Relaxed point defects in CaTi3O7 (Pnma)

Each is one defect in a periodic cell, named by the atoms that it adds and removes. Nearby atoms may have rearranged, and its site needn't be the most stable one. Unless it was free, the lattice is the bulk crystal's, which may come from another functional.

Ru in place of one Ca atom (Ca7O56RuTi24, charge +4, atomic moments summing to 1.8 μB), loosely relaxed in r2SCAN:
88
Lattice="0 0 -10.7504 10.282 0 -5.3752 0 -10.5528 -5.3752" pbc="T T T"
O 10.232 -9.225 -20.266
Ti 8.745 -10.488 -19.588
O 7.713 -9.352 -18.505
O 10.277 -4.908 -18.319
Ti 8.179 -7.914 -17.149
O 9.85 -7.912 -17.056
O 2.257 -9.184 -16.391
O 7.448 -9.264 -15.904
O 7.444 -6.561 -15.907
O 7.833 -4.001 -15.775
O 8.117 -1.195 -15.6
Ti 3.238 -10.34 -15.004
Ti 3.237 -5.501 -15.002
O 4.834 -9.867 -14.858
O 4.833 -5.968 -14.843
O 9.954 -9.892 -14.671
O 9.943 -5.951 -14.663
Ti 8.342 -10.322 -14.495
Ti 8.333 -5.509 -14.493
Ti 7.25 -2.656 -14.461
O 5.569 -2.658 -14.414
Ca 5.946 -7.919 -14.336
O 2.308 -6.59 -13.652
O 2.655 -4.069 -13.745
O 2.333 -9.272 -13.635
O 7.95 -3.997 -13.179
O 7.903 -1.308 -13.135
O 7.587 -9.254 -13.012
O 7.573 -6.574 -13.011
Ti 1.716 -5.158 -12.469
O 4.663 -7.919 -12.355
Ca 4.324 -2.692 -12.419
Ti 2.983 -7.924 -12.321
O 5.373 -0.672 -12.006
O 10.125 -7.913 -11.802
Ca 9.437 -2.615 -11.752
Ti 6.966 -0.205 -11.789
Ti 8.264 -7.912 -11.71
Ti 7.174 -5.058 -11.715
O 5.596 -4.485 -11.743
O 2.253 -9.312 -11.113
O 2.254 -6.533 -11.117
O 2.521 -4.018 -11.054
O 2.78 -1.234 -10.945
O 7.776 -9.26 -10.461
O 7.766 -6.565 -10.463
O 7.833 -1.273 -10.401
O 8.099 -4.078 -10.231
O 0.371 -2.629 -9.751
Ti 3.164 -10.341 -9.703
Ca 0.767 -7.918 -9.681
Ti 3.168 -5.506 -9.707
Ti 2.058 -2.65 -9.724
O 4.734 -9.764 -9.625
O 10.237 -6.51 -9.578
O 4.736 -6.084 -9.627
Ca 6.029 -7.923 -9.144
Ti 7.248 -2.616 -9.085
O 5.567 -2.612 -9.036
Ti 8.73 -5.342 -8.846
O 2.707 -3.991 -8.43
O 2.662 -1.23 -8.372
O 2.347 -9.294 -8.247
O 2.347 -6.545 -8.248
O 7.707 -6.477 -7.758
O 7.903 -3.963 -7.762
O 7.958 -1.279 -7.806
O 0.004 -0.382 -7.585
Ti 3.066 -7.921 -7.08
O 4.75 -7.924 -7.102
Ti 1.727 -0.14 -7.094
Ti 1.888 -5.021 -6.991
Ca 4.332 -2.586 -7.039
O 0.294 -4.545 -6.81
O 5.372 -4.609 -6.628
Ti 6.968 -5.067 -6.416
Ca 9.443 -2.67 -6.376
O 5.615 -0.793 -6.363
Ti 7.193 -0.219 -6.337
O 2.27 -6.647 -5.65
O 2.53 -1.275 -5.675
O 2.783 -4.051 -5.565
Ru 0.846 -7.886 -4.826
O 0.366 -2.663 -4.375
Ti 2.054 -2.641 -4.343
O 2.692 -1.299 -3.048
Ti 1.878 -0.255 -1.609
O 0.282 -0.723 -1.415

Ru in place of one Ca atom (Ca7O56RuTi24, charge -2), loosely relaxed in r2SCAN:
88
Lattice="0 0 -10.7504 10.282 0 -5.3752 0 -10.5528 -5.3752" pbc="T T T"
O 10.106 -9.902 -20.203
Ti 8.416 -10.221 -20.009
O 7.478 -9.282 -18.526
Ti 8.168 -7.914 -17.293
O 9.873 -7.914 -17.304
O 2.487 -9.326 -16.425
O 7.507 -9.269 -15.981
O 7.512 -6.558 -15.982
O 7.897 -3.994 -15.866
Ti 3.231 -10.314 -14.966
Ti 3.237 -5.517 -14.962
O 4.851 -9.856 -14.855
O 4.859 -5.97 -14.853
O 9.983 -9.844 -14.722
O 9.982 -5.983 -14.716
Ti 8.379 -10.333 -14.59
Ti 8.377 -5.494 -14.59
Ti 7.283 -2.6 -14.566
O 5.592 -2.606 -14.467
Ca 5.992 -7.916 -14.445
O 2.735 -3.982 -13.699
O 2.428 -9.316 -13.531
O 2.435 -6.517 -13.529
O 7.952 -3.973 -13.306
O 7.964 -1.235 -13.319
O 7.593 -9.275 -13.147
O 7.59 -6.547 -13.147
O 4.738 -7.918 -12.4
Ca 4.319 -2.626 -12.418
Ti 3.043 -7.916 -12.344
Ti 1.919 -5.061 -12.279
O 0.307 -4.585 -12.174
O 5.427 -4.553 -12.032
O 5.453 -0.716 -12.004
Ti 7.036 -5.043 -11.921
Ti 7.06 -0.225 -11.918
Ca 9.465 -2.637 -11.803
Ti 8.177 -7.914 -11.707
O 9.924 -7.885 -11.55
O 2.375 -9.273 -11.003
O 2.381 -6.559 -11.001
O 2.795 -4.006 -10.885
O 2.789 -1.303 -10.894
O 7.326 -9.319 -10.631
O 7.322 -6.513 -10.636
O 7.911 -4.028 -10.504
O 7.905 -1.278 -10.492
Ca 0.812 -7.913 -9.771
O 0.409 -2.65 -9.727
Ti 3.191 -10.325 -9.581
Ru 9.973 -7.904 -9.569
Ti 3.196 -5.507 -9.577
Ti 2.1 -2.638 -9.636
O 4.796 -9.852 -9.462
O 4.801 -5.978 -9.456
O 10.113 -5.913 -9.382
Ti 8.413 -5.613 -9.258
Ti 7.288 -2.677 -9.192
Ca 5.934 -7.917 -9.082
O 5.597 -2.669 -9.096
O 2.731 -4.008 -8.319
O 2.733 -1.296 -8.326
O 2.289 -9.272 -8.212
O 2.289 -6.562 -8.212
O 7.965 -4.039 -7.941
O 7.95 -1.298 -7.931
O 7.471 -6.546 -7.774
O 4.686 -7.92 -7.047
Ca 4.318 -2.651 -7.045
Ti 2.996 -7.917 -6.909
Ti 1.904 -5.072 -6.893
Ti 1.916 -0.218 -6.906
O 0.296 -4.582 -6.8
O 0.299 -0.684 -6.818
O 5.426 -0.726 -6.652
O 5.45 -4.561 -6.635
Ti 7.058 -5.05 -6.546
Ti 7.034 -0.233 -6.545
Ca 9.464 -2.64 -6.423
O 2.496 -6.507 -5.671
O 2.789 -3.978 -5.517
O 2.79 -1.274 -5.512
O 7.908 -1.247 -5.129
O 0.41 -2.623 -4.357
Ti 2.1 -2.643 -4.261
O 2.733 -1.271 -2.946
Ti 1.903 -0.212 -1.521
O 0.294 -0.7 -1.437

Ru in place of one Ca atom (Ca7O56RuTi24, charge -1, atomic moments summing to 1 μB), loosely relaxed in r2SCAN:
88
Lattice="0 0 -10.7504 10.282 0 -5.3752 0 -10.5528 -5.3752" pbc="T T T"
O 10.101 -9.857 -20.151
Ti 8.394 -10.225 -20.001
O 7.49 -9.273 -18.538
Ti 8.159 -7.913 -17.277
O 9.86 -7.914 -17.333
O 2.479 -9.324 -16.422
O 7.509 -9.273 -15.981
O 7.511 -6.553 -15.983
O 7.898 -3.99 -15.871
Ti 3.233 -10.313 -14.965
Ti 3.236 -5.517 -14.963
O 4.854 -9.859 -14.856
O 4.859 -5.967 -14.854
O 9.983 -9.843 -14.726
O 9.982 -5.983 -14.726
Ti 8.383 -10.333 -14.591
Ti 8.382 -5.491 -14.592
Ti 7.285 -2.6 -14.566
O 5.599 -2.601 -14.466
Ca 5.97 -7.914 -14.444
O 2.734 -3.985 -13.7
O 2.429 -9.315 -13.529
O 2.43 -6.518 -13.529
O 7.949 -3.972 -13.307
O 7.965 -1.221 -13.325
O 7.602 -9.275 -13.138
O 7.601 -6.551 -13.14
O 4.744 -7.916 -12.394
Ca 4.308 -2.624 -12.415
Ti 3.048 -7.916 -12.342
Ti 1.921 -5.063 -12.278
O 0.301 -4.601 -12.195
O 5.433 -4.55 -12.032
O 5.459 -0.717 -12.005
Ti 7.037 -5.037 -11.926
Ti 7.061 -0.225 -11.913
Ca 9.49 -2.638 -11.801
Ti 8.156 -7.912 -11.718
O 9.928 -7.907 -11.581
O 2.381 -9.274 -11.002
O 2.385 -6.558 -11.001
O 2.79 -4.004 -10.884
O 2.785 -1.3 -10.892
O 7.334 -9.305 -10.622
O 7.334 -6.52 -10.624
O 7.917 -4.044 -10.497
O 7.903 -1.283 -10.495
Ca 0.827 -7.914 -9.77
O 0.405 -2.643 -9.724
Ti 3.195 -10.329 -9.578
Ru 10 -7.911 -9.642
Ti 3.198 -5.502 -9.576
Ti 2.097 -2.636 -9.634
O 4.804 -9.866 -9.463
O 4.807 -5.963 -9.459
O 10.099 -5.967 -9.391
Ti 8.392 -5.601 -9.249
Ti 7.286 -2.672 -9.19
Ca 5.89 -7.915 -9.072
O 5.601 -2.67 -9.091
O 2.725 -4.007 -8.319
O 2.732 -1.294 -8.326
O 2.296 -9.271 -8.211
O 2.295 -6.562 -8.211
O 7.967 -4.052 -7.95
O 7.947 -1.3 -7.931
O 7.487 -6.554 -7.788
O 4.69 -7.918 -7.036
Ca 4.307 -2.651 -7.039
Ti 3 -7.917 -6.905
Ti 1.901 -5.073 -6.893
Ti 1.919 -0.217 -6.903
O 0.285 -4.607 -6.792
O 0.298 -0.675 -6.824
O 5.433 -0.725 -6.654
O 5.456 -4.56 -6.634
Ti 7.058 -5.049 -6.541
Ti 7.036 -0.235 -6.548
Ca 9.489 -2.64 -6.424
O 2.486 -6.508 -5.671
O 2.784 -3.98 -5.517
O 2.789 -1.276 -5.51
O 7.919 -1.228 -5.121
O 0.405 -2.635 -4.352
Ti 2.097 -2.645 -4.259
O 2.724 -1.273 -2.944
Ti 1.901 -0.208 -1.519
O 0.284 -0.674 -1.42

Ru in place of one Ca atom (Ca7O56RuTi24, charge +1, atomic moments summing to 1 μB), loosely relaxed in r2SCAN:
88
Lattice="0 0 -10.7504 10.282 0 -5.3752 0 -10.5528 -5.3752" pbc="T T T"
O 9.986 -9.405 -20.187
Ti 8.457 -10.235 -19.987
O 7.577 -9.271 -18.575
Ti 8.199 -7.914 -17.225
O 9.87 -7.916 -17.078
O 2.205 -9.229 -16.326
O 7.497 -9.288 -15.989
O 7.499 -6.539 -15.99
O 7.901 -3.977 -15.877
Ti 3.177 -10.308 -14.93
O 4.78 -9.814 -14.912
O 4.78 -6.019 -14.909
Ti 3.177 -5.526 -14.93
O 9.992 -9.886 -14.692
O 9.992 -5.944 -14.692
Ti 8.384 -10.356 -14.602
Ti 8.385 -5.471 -14.602
Ti 7.288 -2.599 -14.559
Ca 5.944 -7.916 -14.464
O 5.604 -2.596 -14.462
O 2.747 -4.017 -13.688
O 2.345 -9.283 -13.526
O 2.338 -6.558 -13.531
O 7.937 -3.98 -13.3
O 8.007 -1.233 -13.323
O 7.575 -9.275 -13.157
O 7.575 -6.555 -13.16
O 4.716 -7.916 -12.392
Ca 4.336 -2.627 -12.406
Ti 3.027 -7.918 -12.288
Ti 1.909 -5.076 -12.258
O 0.284 -4.635 -12.248
O 5.471 -4.56 -11.994
O 5.479 -0.703 -12.024
Ti 8.189 -7.914 -11.859
Ti 7.072 -5.049 -11.907
Ti 7.083 -0.227 -11.926
O 9.937 -7.917 -11.765
Ca 9.481 -2.609 -11.805
O 2.401 -9.292 -10.972
O 2.401 -6.546 -10.972
O 2.782 -3.981 -10.878
O 2.761 -1.229 -10.881
O 7.487 -9.253 -10.598
O 7.488 -6.576 -10.6
O 7.962 -4.071 -10.473
O 7.903 -1.298 -10.499
Ca 0.816 -7.916 -9.699
O 0.41 -2.603 -9.721
Ti 3.227 -10.364 -9.569
Ti 3.228 -5.475 -9.57
Ti 2.098 -2.625 -9.624
O 4.828 -9.875 -9.458
O 4.83 -5.96 -9.459
O 9.989 -6.413 -9.444
Ti 8.455 -5.591 -9.24
Ti 7.29 -2.676 -9.183
Ca 5.922 -7.917 -9.074
O 5.606 -2.68 -9.085
O 2.694 -3.995 -8.303
O 2.751 -1.268 -8.313
O 2.337 -9.288 -8.168
O 2.334 -6.547 -8.17
O 8.01 -4.044 -7.95
O 7.937 -1.296 -7.924
O 7.578 -6.558 -7.827
O 4.661 -7.916 -7.002
Ca 4.338 -2.654 -7.029
Ti 2.977 -7.916 -6.945
Ti 1.842 -5.057 -6.894
O 0.285 -0.65 -6.878
Ti 1.91 -0.212 -6.884
O 0.235 -4.6 -6.783
O 5.478 -4.58 -6.653
Ti 7.084 -5.05 -6.553
O 5.473 -0.721 -6.613
Ti 7.074 -0.229 -6.528
Ca 9.483 -2.671 -6.429
O 2.205 -6.602 -5.578
O 2.759 -4.053 -5.506
O 2.784 -1.305 -5.503
O 7.967 -1.205 -5.095
Ru 0.752 -7.911 -4.757
O 0.407 -2.679 -4.346
Ti 2.095 -2.659 -4.249
O 2.688 -1.289 -2.926
Ti 1.841 -0.222 -1.516
O 0.233 -0.678 -1.402

Ru in place of one Ca atom (Ca7O56RuTi24, charge +3, atomic moments summing to 2.8 μB), loosely relaxed in r2SCAN:
88
Lattice="0 0 -10.7504 10.282 0 -5.3752 0 -10.5528 -5.3752" pbc="T T T"
O 10.063 -9.326 -20.136
Ti 8.48 -10.279 -19.925
O 7.594 -9.284 -18.589
Ti 8.197 -7.915 -17.213
O 9.866 -7.916 -17.097
O 2.141 -9.192 -16.313
O 7.5 -9.287 -15.981
O 7.503 -6.541 -15.982
O 7.895 -3.978 -15.871
Ti 3.178 -10.318 -14.936
O 4.775 -9.815 -14.926
O 4.777 -6.019 -14.925
Ti 3.179 -5.517 -14.937
O 10 -9.881 -14.686
O 10 -5.948 -14.687
Ti 8.395 -10.354 -14.597
Ti 8.395 -5.474 -14.598
Ti 7.268 -2.617 -14.553
Ca 5.929 -7.917 -14.466
O 5.589 -2.61 -14.463
O 2.743 -4.034 -13.7
O 2.317 -9.256 -13.564
O 2.313 -6.585 -13.569
O 7.931 -3.984 -13.288
O 7.99 -1.218 -13.321
O 7.608 -9.251 -13.12
O 7.607 -6.579 -13.122
O 4.734 -7.917 -12.389
Ca 4.325 -2.643 -12.407
Ti 3.046 -7.919 -12.292
Ti 1.884 -5.093 -12.288
O 0.244 -4.684 -12.347
O 5.489 -4.568 -11.972
O 5.46 -0.708 -12.015
Ti 8.198 -7.914 -11.851
Ti 7.09 -5.043 -11.888
Ti 7.055 -0.227 -11.9
Ca 9.498 -2.593 -11.807
O 10.043 -7.915 -11.696
O 2.409 -9.293 -10.995
O 2.41 -6.544 -10.996
O 2.739 -3.977 -10.904
O 2.736 -1.205 -10.895
O 7.595 -9.247 -10.574
O 7.597 -6.583 -10.576
O 7.898 -1.298 -10.495
O 7.967 -4.093 -10.425
Ca 0.832 -7.916 -9.733
O 0.389 -2.595 -9.729
Ti 3.233 -10.375 -9.588
Ti 3.234 -5.461 -9.591
Ti 2.077 -2.621 -9.639
O 4.834 -9.886 -9.48
O 4.836 -5.947 -9.481
O 10.065 -6.496 -9.391
Ti 8.48 -5.548 -9.177
Ti 7.27 -2.658 -9.178
Ca 5.907 -7.917 -9.08
O 5.591 -2.666 -9.087
O 2.662 -3.986 -8.319
O 2.744 -1.252 -8.325
O 2.357 -9.293 -8.166
O 2.356 -6.541 -8.167
O 7.995 -4.057 -7.947
O 7.93 -1.291 -7.912
O 7.595 -6.545 -7.841
Ti 2.997 -7.917 -6.978
O 4.68 -7.916 -7.007
Ca 4.327 -2.637 -7.032
O 0.244 -0.598 -6.974
Ti 1.822 -5.045 -6.915
Ti 1.886 -0.194 -6.911
O 0.205 -4.629 -6.763
O 5.461 -4.572 -6.644
O 5.491 -0.712 -6.592
Ti 7.057 -5.051 -6.528
Ti 7.091 -0.234 -6.511
Ca 9.498 -2.687 -6.43
O 2.142 -6.64 -5.565
O 2.737 -4.076 -5.518
O 2.742 -1.307 -5.527
O 7.97 -1.183 -5.048
Ru 0.764 -7.913 -4.732
O 0.389 -2.688 -4.354
Ti 2.077 -2.663 -4.263
O 2.657 -1.298 -2.941
Ti 1.818 -0.234 -1.539
O 0.201 -0.65 -1.384

Ru in place of one Ca atom (Ca7O56RuTi24, charge +4), loosely relaxed in HSE06:
88
Lattice="0 0 -10.7504 10.282 0 -5.3752 0 -10.5528 -5.3752" pbc="T T T"
O 10.096 -9.83 -20.194
Ti 8.326 -10.317 -19.91
O 7.56 -9.247 -18.556
Ti 8.145 -7.893 -17.165
O 9.797 -7.922 -17.093
O 2.212 -9.266 -16.4
O 7.45 -9.259 -15.944
O 7.477 -6.537 -15.892
O 7.872 -3.987 -15.774
Ru 0.819 -8.423 -15.345
Ti 3.235 -10.372 -15.005
Ti 3.256 -5.51 -15.047
O 4.839 -5.974 -14.902
O 4.776 -9.799 -14.847
O 10.007 -5.901 -14.761
O 9.915 -9.813 -14.629
Ti 8.334 -10.285 -14.531
Ti 8.422 -5.481 -14.517
Ti 7.286 -2.646 -14.454
Ca 5.947 -7.881 -14.35
O 5.633 -2.71 -14.332
O 2.136 -9.166 -13.815
O 2.713 -4.034 -13.735
O 2.41 -6.463 -13.588
O 7.951 -1.189 -13.281
O 8.059 -3.968 -13.199
O 0.013 -4.896 -13.069
O 7.565 -9.22 -13.048
O 7.734 -6.565 -12.993
Ti 1.749 -5.095 -12.494
Ti 2.955 -7.878 -12.367
O 4.613 -7.896 -12.412
Ca 4.412 -2.747 -12.345
O 5.46 -0.719 -11.979
Ti 7.025 -0.2 -11.849
Ti 8.306 -7.906 -11.705
Ti 7.377 -5.033 -11.717
O 5.798 -4.537 -11.737
Ca 9.545 -2.587 -11.699
O 10.097 -8.233 -11.563
O 2.374 -9.28 -11.122
O 2.221 -6.51 -11.142
O 2.501 -4.006 -11.039
O 2.806 -1.248 -10.946
O 7.517 -9.215 -10.52
O 8.039 -6.549 -10.438
O 7.865 -1.259 -10.443
O 8.168 -4.034 -10.185
Ca 0.779 -7.94 -9.76
O 0.345 -2.556 -9.798
Ti 3.279 -10.317 -9.68
Ti 3.052 -5.486 -9.686
Ti 2.011 -2.627 -9.714
O 4.838 -9.764 -9.575
O 4.63 -5.983 -9.624
Ca 5.919 -7.792 -9.09
O 5.571 -2.636 -9.124
Ti 7.233 -2.575 -9.139
Ti 8.734 -5.229 -8.76
O 2.579 -3.993 -8.413
O 2.692 -1.222 -8.392
O 2.384 -9.318 -8.239
O 2.267 -6.559 -8.241
O 7.867 -1.234 -7.859
O 7.878 -3.916 -7.754
O 7.697 -6.4 -7.743
O 4.655 -7.839 -7.104
Ca 4.284 -2.636 -7.127
Ti 2.991 -7.881 -7.045
Ti 1.848 -0.202 -6.958
Ti 1.829 -5.085 -6.919
O 0.256 -0.642 -6.867
O 0.235 -4.69 -6.662
O 5.403 -4.563 -6.608
O 5.411 -0.688 -6.64
Ti 6.976 -0.173 -6.491
Ti 6.968 -5.039 -6.378
Ca 9.384 -2.58 -6.389
O 2.307 -6.648 -5.63
O 2.779 -4.047 -5.581
O 2.757 -1.265 -5.607
O 7.833 -1.177 -5.018
O 0.502 -2.621 -4.363
Ti 2.165 -2.631 -4.328
O 0.252 -7.082 -3.884
O 2.838 -1.291 -3.043
Ti 1.94 -0.32 -1.67
O 0.37 -0.839 -1.58

Ru in place of one Ca atom (Ca7O56RuTi24, charge +3, atomic moments summing to 2.8 μB), loosely relaxed in HSE06:
88
Lattice="0 0 -10.7504 10.282 0 -5.3752 0 -10.5528 -5.3752" pbc="T T T"
O 10.04 -9.305 -20.136
Ti 8.471 -10.267 -19.925
O 7.583 -9.291 -18.591
Ti 8.167 -7.916 -17.209
O 9.814 -7.916 -17.089
O 2.109 -9.186 -16.315
O 7.488 -9.294 -15.981
O 7.488 -6.537 -15.982
O 7.911 -3.982 -15.862
Ti 3.163 -10.305 -14.942
O 4.738 -9.791 -14.937
O 4.737 -6.042 -14.937
Ti 3.162 -5.528 -14.942
O 9.965 -9.859 -14.68
O 9.965 -5.974 -14.68
Ti 8.384 -10.345 -14.594
Ti 8.384 -5.487 -14.594
Ca 5.906 -7.917 -14.457
Ti 7.301 -2.616 -14.545
O 5.643 -2.607 -14.449
O 2.76 -4.036 -13.707
O 2.304 -9.264 -13.564
O 2.3 -6.573 -13.568
O 7.947 -3.994 -13.287
O 8.013 -1.206 -13.325
O 7.599 -9.25 -13.11
O 7.597 -6.583 -13.111
O 4.685 -7.917 -12.403
Ca 4.341 -2.643 -12.418
Ti 3.017 -7.918 -12.302
Ti 1.894 -5.077 -12.291
O 0.278 -4.66 -12.349
O 5.529 -4.547 -11.962
O 5.5 -0.732 -12.01
Ti 7.105 -5.037 -11.885
Ti 7.072 -0.238 -11.897
Ti 8.174 -7.916 -11.842
Ca 9.519 -2.591 -11.796
O 10.005 -7.916 -11.674
O 2.392 -9.294 -11.003
O 2.394 -6.539 -11.006
O 2.754 -3.981 -10.901
O 2.747 -1.195 -10.896
O 7.582 -9.25 -10.572
O 7.583 -6.582 -10.573
O 7.913 -1.296 -10.488
O 7.984 -4.105 -10.416
Ca 0.813 -7.916 -9.751
O 0.436 -2.592 -9.739
Ti 3.216 -10.36 -9.593
Ti 3.217 -5.473 -9.594
Ti 2.102 -2.617 -9.644
O 4.796 -9.864 -9.486
O 4.797 -5.97 -9.488
O 10.041 -6.52 -9.389
Ti 8.469 -5.563 -9.175
Ti 7.301 -2.662 -9.17
Ca 5.881 -7.917 -9.067
O 5.644 -2.669 -9.074
O 2.675 -3.988 -8.326
O 2.76 -1.245 -8.332
O 2.337 -9.296 -8.166
O 2.338 -6.538 -8.168
O 8.015 -4.072 -7.95
O 7.946 -1.285 -7.911
O 7.582 -6.54 -7.841
Ti 2.967 -7.916 -6.983
O 4.628 -7.917 -7.017
Ca 4.343 -2.635 -7.043
O 0.279 -0.62 -6.976
Ti 1.833 -5.037 -6.921
Ti 1.896 -0.204 -6.915
O 0.239 -4.606 -6.774
O 5.501 -4.549 -6.636
O 5.531 -0.733 -6.583
Ti 7.073 -5.042 -6.522
Ti 7.107 -0.243 -6.508
Ca 9.52 -2.688 -6.419
O 2.11 -6.645 -5.568
O 2.748 -4.084 -5.522
O 2.754 -1.3 -5.524
O 7.988 -1.175 -5.04
Ru 0.73 -7.913 -4.735
O 0.435 -2.69 -4.364
Ti 2.101 -2.664 -4.269
O 2.671 -1.292 -2.95
Ti 1.831 -0.241 -1.543
O 0.237 -0.672 -1.394

Ru in place of one Ca atom (Ca7O56RuTi24, charge +2, atomic moments summing to 1.9 μB), loosely relaxed in HSE06:
88
Lattice="0 0 -10.7504 10.282 0 -5.3752 0 -10.5528 -5.3752" pbc="T T T"
O 10.009 -9.371 -20.152
Ti 8.467 -10.242 -19.954
O 7.577 -9.284 -18.583
Ti 8.169 -7.915 -17.213
O 9.818 -7.916 -17.079
O 2.132 -9.212 -16.326
O 7.488 -9.294 -15.983
O 7.489 -6.536 -15.983
O 7.915 -3.981 -15.862
Ti 3.157 -10.3 -14.947
O 4.732 -9.785 -14.933
O 4.729 -6.049 -14.933
Ti 3.154 -5.534 -14.947
O 9.962 -9.862 -14.683
O 9.963 -5.971 -14.684
Ti 8.38 -10.345 -14.594
Ti 8.382 -5.487 -14.594
Ca 5.912 -7.917 -14.453
Ti 7.312 -2.606 -14.547
O 5.652 -2.599 -14.449
O 2.762 -4.032 -13.705
O 2.297 -9.274 -13.559
O 2.29 -6.566 -13.563
O 7.95 -3.991 -13.292
O 8.025 -1.211 -13.325
O 7.593 -9.258 -13.122
O 7.592 -6.574 -13.124
O 4.664 -7.916 -12.415
Ca 4.348 -2.636 -12.42
Ti 2.997 -7.919 -12.31
Ti 1.903 -5.069 -12.281
O 0.298 -4.627 -12.292
O 5.523 -4.545 -11.975
O 5.514 -0.731 -12.013
Ti 7.1 -5.041 -11.893
Ti 7.089 -0.238 -11.908
Ti 8.187 -7.914 -11.835
Ca 9.509 -2.602 -11.791
O 9.965 -7.915 -11.685
O 2.388 -9.294 -10.998
O 2.388 -6.541 -11.002
O 2.775 -3.984 -10.893
O 2.758 -1.209 -10.894
O 7.537 -9.25 -10.582
O 7.534 -6.581 -10.584
O 7.917 -1.296 -10.488
O 7.982 -4.095 -10.438
Ca 0.805 -7.917 -9.734
O 0.447 -2.597 -9.735
Ti 3.214 -10.353 -9.586
Ti 3.213 -5.481 -9.587
Ti 2.113 -2.621 -9.64
O 4.794 -9.858 -9.479
O 4.793 -5.976 -9.481
O 10.007 -6.448 -9.405
Ti 8.464 -5.588 -9.206
Ti 7.313 -2.671 -9.172
Ca 5.886 -7.917 -9.057
O 5.653 -2.678 -9.073
O 2.691 -3.994 -8.322
O 2.763 -1.252 -8.33
O 2.325 -9.293 -8.172
O 2.325 -6.541 -8.173
O 8.026 -4.066 -7.95
O 7.95 -1.287 -7.915
O 7.575 -6.548 -7.833
Ti 2.943 -7.918 -6.963
O 4.606 -7.917 -7.013
Ca 4.35 -2.643 -7.044
Ti 1.84 -5.045 -6.913
O 0.3 -0.653 -6.92
Ti 1.907 -0.213 -6.905
O 0.251 -4.593 -6.788
O 5.514 -4.55 -6.639
O 5.525 -0.735 -6.595
Ti 7.09 -5.041 -6.534
Ti 7.102 -0.238 -6.516
Ca 9.51 -2.677 -6.414
O 2.131 -6.619 -5.578
O 2.757 -4.072 -5.52
O 2.777 -1.298 -5.516
O 7.988 -1.183 -5.061
Ru 0.734 -7.912 -4.706
O 0.445 -2.683 -4.36
Ti 2.112 -2.662 -4.264
O 2.687 -1.287 -2.946
Ti 1.84 -0.234 -1.534
O 0.25 -0.684 -1.406

Ru in place of one Ca atom (Ca7O56RuTi24, charge +1, atomic moments summing to 1 μB), loosely relaxed in HSE06:
88
Lattice="0 0 -10.7504 10.282 0 -5.3752 0 -10.5528 -5.3752" pbc="T T T"
O 9.955 -9.402 -20.181
Ti 8.451 -10.226 -19.986
O 7.564 -9.279 -18.576
Ti 8.169 -7.915 -17.222
O 9.818 -7.916 -17.068
O 2.177 -9.23 -16.334
O 7.485 -9.294 -15.989
O 7.486 -6.537 -15.989
O 7.914 -3.982 -15.867
Ti 3.162 -10.295 -14.939
O 4.741 -9.791 -14.925
O 4.739 -6.041 -14.924
Ti 3.159 -5.537 -14.939
O 9.956 -9.866 -14.685
O 9.957 -5.968 -14.684
Ti 8.372 -10.347 -14.598
Ti 8.373 -5.486 -14.598
Ti 7.317 -2.599 -14.551
Ca 5.918 -7.916 -14.456
O 5.654 -2.593 -14.45
O 2.765 -4.02 -13.696
O 2.339 -9.293 -13.525
O 2.334 -6.545 -13.527
O 7.952 -3.989 -13.299
O 8.025 -1.221 -13.324
O 7.563 -9.274 -13.148
O 7.562 -6.558 -13.149
O 4.672 -7.916 -12.402
Ca 4.354 -2.627 -12.418
Ti 3.005 -7.918 -12.298
Ti 1.919 -5.062 -12.264
O 0.319 -4.608 -12.253
O 5.51 -4.539 -11.984
O 5.516 -0.725 -12.019
Ti 8.17 -7.916 -11.851
Ti 7.087 -5.042 -11.903
Ti 7.096 -0.235 -11.921
Ca 9.501 -2.608 -11.793
O 9.891 -7.917 -11.746
O 2.385 -9.291 -10.978
O 2.387 -6.541 -10.981
O 2.796 -3.985 -10.878
O 2.77 -1.222 -10.884
O 7.479 -9.259 -10.597
O 7.479 -6.573 -10.598
O 7.975 -4.08 -10.464
O 7.917 -1.296 -10.493
Ca 0.793 -7.916 -9.713
O 0.455 -2.603 -9.73
Ti 3.213 -10.348 -9.572
Ti 3.213 -5.485 -9.572
Ti 2.121 -2.621 -9.631
O 4.793 -9.853 -9.464
O 4.792 -5.981 -9.466
O 9.957 -6.42 -9.435
Ti 8.449 -5.604 -9.236
Ti 7.317 -2.678 -9.177
Ca 5.899 -7.917 -9.063
O 5.655 -2.683 -9.074
O 2.706 -3.996 -8.31
O 2.765 -1.262 -8.321
O 2.316 -9.291 -8.17
O 2.317 -6.543 -8.171
O 8.025 -4.056 -7.951
O 7.952 -1.291 -7.923
O 7.563 -6.553 -7.827
Ti 2.945 -7.917 -6.951
O 4.608 -7.917 -7.014
Ca 4.355 -2.652 -7.041
Ti 1.855 -5.049 -6.898
O 0.321 -0.673 -6.882
Ti 1.923 -0.219 -6.887
O 0.271 -4.577 -6.792
O 5.517 -4.556 -6.644
O 5.512 -0.743 -6.605
Ti 7.098 -5.044 -6.547
Ti 7.089 -0.238 -6.526
Ca 9.502 -2.672 -6.416
O 2.179 -6.602 -5.587
O 2.77 -4.058 -5.509
O 2.797 -1.296 -5.5
O 7.98 -1.2 -5.088
Ru 0.739 -7.912 -4.739
O 0.453 -2.678 -4.355
Ti 2.119 -2.661 -4.254
O 2.703 -1.283 -2.935
Ti 1.854 -0.23 -1.522
O 0.269 -0.7 -1.412
